Relaxed structures from a DFT study of interstitial C at the Σ3 (111)[1-10] symmetric tilt grain boundary in CsCl-type RuAl

They can include metastable forms and reference structures, such as a clean host or a free molecule. Learned potentials proposed many of the starting structures, and made any amorphous part.

A slab (56 Al and 56 Ru atoms, net moment 9 μB), relaxed in r2SCAN with the first 20 atoms held:
112
Lattice="8.4373 0 0 4.2186 7.3069 0 0 0 36.33" pbc="T T F"
Al 2.105 2.441 15.773
Al 6.323 2.441 15.773
Al 4.214 6.095 15.773
Al 8.433 6.095 15.773
Ru 2.105 0.006 16.574
Ru 6.323 0.006 16.574
Ru 4.214 3.659 16.574
Ru 8.433 3.659 16.574
Al 4.214 1.224 17.731
Al 8.433 1.224 17.731
Al 6.323 4.877 17.731
Al 10.542 4.877 17.731
Ru 2.105 0.006 18.892
Ru 6.323 0.006 18.892
Ru 4.214 3.659 18.892
Ru 8.433 3.659 18.892
Al 2.105 2.441 19.678
Al 6.323 2.441 19.678
Al 4.214 6.095 19.678
Al 8.433 6.095 19.678
Ru 2.155 0.167 6.491
Ru 8.316 3.534 6.49
Ru 4.264 3.82 6.49
Ru 10.426 7.186 6.49
Al 8.347 1.091 7.216
Al 4.286 1.362 7.216
Al 10.457 4.743 7.218
Al 6.395 5.016 7.218
Ru 2.061 2.344 7.918
Ru 6.384 2.527 7.918
Ru 4.17 5.999 7.918
Ru 8.494 6.18 7.919
Al 6.348 0.045 8.976
Al 4.193 3.619 8.976
Al 8.459 3.698 8.977
Al 6.302 7.272 8.977
Ru 4.211 1.217 9.762
Ru 8.438 1.23 9.762
Ru 6.321 4.87 9.763
Ru 10.547 4.884 9.763
Al 2.106 2.444 10.618
Al 6.322 2.439 10.619
Al 4.216 6.098 10.619
Al 8.432 6.093 10.619
Ru 2.103 0.005 11.484
Ru 6.323 0.007 11.483
Ru 4.212 3.659 11.483
Ru 8.433 3.661 11.483
Al 4.214 1.225 12.383
Al 8.432 1.224 12.383
Al 6.323 4.878 12.383
Al 10.541 4.877 12.384
Ru 2.103 2.44 13.242
Ru 6.324 2.444 13.242
Ru 4.213 6.094 13.242
Ru 8.433 6.097 13.242
Al 2.104 0.005 13.98
Al 6.324 0.007 13.98
Al 4.213 3.658 13.98
Al 8.433 3.661 13.98
Ru 4.213 1.224 15.11
Ru 8.433 1.225 15.11
Ru 6.323 4.877 15.111
Ru 10.542 4.878 15.111
Ru 4.214 1.224 20.355
Ru 8.433 1.224 20.355
Ru 6.324 4.877 20.354
Ru 10.542 4.877 20.355
Al 2.105 0.005 21.484
Al 6.324 0.005 21.484
Al 4.214 3.659 21.484
Al 8.433 3.659 21.484
Ru 2.105 2.441 22.214
Ru 6.324 2.441 22.214
Ru 4.214 6.095 22.214
Ru 8.433 6.095 22.214
Al 4.214 1.224 23.08
Al 8.433 1.224 23.08
Al 6.324 4.877 23.08
Al 10.542 4.877 23.08
Ru 2.105 0.006 23.98
Ru 6.324 0.006 23.98
Ru 4.214 3.659 23.98
Ru 8.433 3.659 23.98
Al 2.105 2.441 24.809
Al 6.323 2.441 24.809
Al 4.214 6.094 24.809
Al 8.433 6.094 24.809
Ru 4.214 1.222 25.696
Ru 8.433 1.222 25.696
Ru 6.324 4.876 25.696
Ru 10.542 4.876 25.696
Al 2.105 0.004 26.571
Al 6.324 0.004 26.571
Al 4.214 3.658 26.571
Al 8.433 3.658 26.571
Ru 2.105 2.44 27.387
Ru 6.324 2.44 27.387
Ru 4.214 6.093 27.387
Ru 8.433 6.093 27.387
Al 4.214 1.222 28.251
Al 8.433 1.222 28.251
Al 6.324 4.876 28.251
Al 10.542 4.876 28.251
Ru 2.105 0.004 29.177
Ru 6.324 0.004 29.177
Ru 4.214 3.658 29.177
Ru 8.433 3.658 29.178
Al 2.105 2.438 29.837
Al 6.323 2.438 29.837
Al 4.214 6.092 29.837
Al 8.433 6.092 29.837

A slab (56 Al and 56 Ru atoms, net moment 9 μB), relaxed in r2SCAN with the first 20 atoms held:
112
Lattice="8.4373 0 0 4.2186 7.3069 0 0 0 36.33" pbc="T T F"
Al 2.105 2.441 15.773
Al 6.323 2.441 15.773
Al 4.214 6.095 15.773
Al 8.433 6.095 15.773
Ru 2.105 0.006 16.574
Ru 6.323 0.006 16.574
Ru 4.214 3.659 16.574
Ru 8.433 3.659 16.574
Al 4.214 1.224 17.731
Al 8.433 1.224 17.731
Al 6.323 4.877 17.731
Al 10.542 4.877 17.731
Ru 2.105 0.006 18.892
Ru 6.323 0.006 18.892
Ru 4.214 3.659 18.892
Ru 8.433 3.659 18.892
Al 2.105 2.441 19.678
Al 6.323 2.441 19.678
Al 4.214 6.095 19.678
Al 8.433 6.095 19.678
Ru 2.053 0.165 6.49
Ru 4.328 3.536 6.489
Ru 8.38 3.822 6.489
Ru 10.656 7.188 6.49
Al 4.297 1.093 7.217
Al 8.361 1.364 7.214
Al 10.626 4.746 7.218
Al 6.251 5.016 7.217
Ru 2.148 2.346 7.918
Ru 6.262 2.528 7.918
Ru 8.476 6.001 7.92
Ru 4.152 6.182 7.917
Al 6.298 0.045 8.977
Al 8.453 3.62 8.975
Al 4.187 3.699 8.976
Al 6.343 7.273 8.977
Ru 4.208 1.231 9.763
Ru 8.434 1.218 9.762
Ru 6.325 4.871 9.763
Ru 10.536 4.885 9.763
Al 2.102 2.444 10.618
Al 6.324 2.44 10.619
Al 4.214 6.094 10.619
Al 8.43 6.098 10.619
Ru 2.106 0.006 11.483
Ru 6.323 0.008 11.483
Ru 4.213 3.661 11.483
Ru 8.434 3.659 11.483
Al 4.214 1.224 12.384
Al 8.432 1.225 12.383
Al 6.323 4.879 12.383
Al 10.542 4.877 12.384
Ru 2.106 2.441 13.242
Ru 6.322 2.444 13.242
Ru 4.213 6.098 13.242
Ru 8.434 6.094 13.242
Al 2.105 0.005 13.98
Al 6.323 0.008 13.98
Al 4.213 3.661 13.98
Al 8.434 3.659 13.979
Ru 4.214 1.225 15.11
Ru 8.433 1.224 15.11
Ru 6.324 4.877 15.111
Ru 10.542 4.878 15.111
Ru 4.214 1.224 20.355
Ru 8.433 1.224 20.354
Ru 6.324 4.877 20.354
Ru 10.542 4.877 20.355
Al 2.105 0.005 21.483
Al 6.323 0.005 21.484
Al 4.214 3.659 21.483
Al 8.433 3.659 21.484
Ru 2.105 2.441 22.214
Ru 6.323 2.441 22.214
Ru 4.214 6.095 22.214
Ru 8.433 6.095 22.214
Al 4.214 1.223 23.08
Al 8.433 1.223 23.08
Al 6.323 4.877 23.08
Al 10.542 4.877 23.08
Ru 2.105 0.006 23.98
Ru 6.323 0.006 23.98
Ru 4.214 3.659 23.98
Ru 8.433 3.659 23.98
Al 2.105 2.441 24.809
Al 6.323 2.441 24.809
Al 4.214 6.094 24.809
Al 8.433 6.094 24.809
Ru 4.214 1.222 25.696
Ru 8.433 1.222 25.696
Ru 6.323 4.876 25.696
Ru 10.542 4.876 25.696
Al 2.105 0.004 26.571
Al 6.323 0.004 26.571
Al 4.214 3.658 26.571
Al 8.433 3.658 26.571
Ru 2.105 2.439 27.387
Ru 6.323 2.439 27.387
Ru 4.214 6.093 27.387
Ru 8.433 6.093 27.387
Al 4.214 1.222 28.251
Al 8.433 1.222 28.25
Al 6.323 4.875 28.25
Al 10.542 4.875 28.25
Ru 2.105 0.004 29.177
Ru 6.323 0.004 29.177
Ru 4.214 3.657 29.177
Ru 8.433 3.657 29.177
Al 2.105 2.438 29.837
Al 6.323 2.438 29.837
Al 4.214 6.091 29.837
Al 8.433 6.091 29.837
